Relaxed structures: In0.1875Al0.125Ga0.6875As/In0.4375Ga0.5625As0.4375P0.5625 on GaAs(001)

Each layer is strained to the substrate's lattice, and an alloy is one quasirandom cell.

A superlattice of the two layers (Al2As34Ga32In14P14), relaxed in r2SCAN:
96
Lattice="7.9917 0 0 0 7.9917 0 0 0 34.8015" pbc="T T T"
In 4.012 0.023 0.743
Ga 4.011 3.987 0.717
Ga 7.975 4.015 0.712
In 7.974 7.976 0.727
As 1.983 4.003 2.14
As 6.008 3.979 2.173
As 1.992 7.988 2.348
As 5.998 0.01 2.383
Ga 1.972 2.053 3.654
Ga 6.016 2.051 3.694
Ga 1.983 5.94 3.664
Ga 6.006 5.937 3.669
As 3.985 2.101 5.043
As 3.993 5.891 5.047
As 0.008 2.007 5.138
As -0.001 5.982 5.124
In 3.991 0.001 6.569
Ga 0.003 3.999 6.551
Ga 3.992 3.996 6.552
Al 0.002 7.986 6.574
As 1.995 3.987 7.968
As 5.996 3.994 7.963
As 6.087 0 8.104
As 1.899 7.988 8.111
Ga 1.98 5.934 9.449
Al 1.98 2.043 9.455
Ga 6.012 2.051 9.456
Ga 6.011 5.939 9.45
As 3.993 2.099 10.843
As 3.995 5.896 10.839
As 0.004 2.107 10.887
As 0.001 5.887 10.885
In 0.001 0 12.402
Ga 0 3.998 12.418
Ga 3.995 4 12.384
In 3.996 7.99 12.361
As 5.987 4.005 13.841
As 2.004 3.997 13.851
As 2.019 0.001 14.012
As 5.974 7.984 14.004
Ga 2.017 2.032 15.346
Ga 5.976 2.035 15.316
Ga 2.009 5.961 15.346
Ga 5.983 5.958 15.348
As 7.976 1.96 16.709
As 0.001 6.035 16.746
As 4.014 2.043 16.775
As 3.996 5.948 16.787
Ga 4.011 0.003 18.136
Ga 7.968 0.02 18.183
Ga 4.007 3.991 18.267
In 7.98 3.979 18.327
As 2.025 0.073 19.55
As 5.958 7.981 19.625
P 2.128 3.921 19.676
P 5.865 4.007 19.724
Ga 2.112 2.014 21.038
Ga 5.9 2.032 21.025
In 2.057 5.985 21.126
Ga 5.932 5.957 21.077
As 0.002 2.019 22.292
P 7.866 5.972 22.407
P 4.019 2.001 22.493
P 4.125 5.988 22.61
Ga 4.077 0.031 23.86
Ga 4.042 3.964 23.916
In 7.901 7.988 23.899
In 7.96 3.998 23.96
P 2.119 4.011 25.299
As 2.111 7.971 25.267
P 5.862 0.094 25.397
P 5.882 3.904 25.42
In 2.058 2.021 26.845
Ga 5.917 1.989 26.807
In 2.112 5.966 26.9
In 5.896 6.005 26.864
As 7.873 1.922 28.258
As 4.108 2.009 28.44
As 7.989 6.08 28.39
P 4.017 5.975 28.556
Ga 7.947 0.047 29.822
Ga 4.032 7.97 29.829
Ga 4.047 4.01 29.88
In 7.951 3.956 29.864
As 2 0.103 31.193
P 2.103 3.903 31.205
P 5.9 4.009 31.344
As 5.983 7.98 31.323
Ga 2.077 2.066 32.655
Ga 5.926 2.061 32.68
In 2.011 5.945 32.679
Ga 5.976 5.929 32.734
As 0.01 2.097 34.004
P 3.995 2.09 34.068
P 4.08 5.91 34.143
P 7.903 5.893 34.1
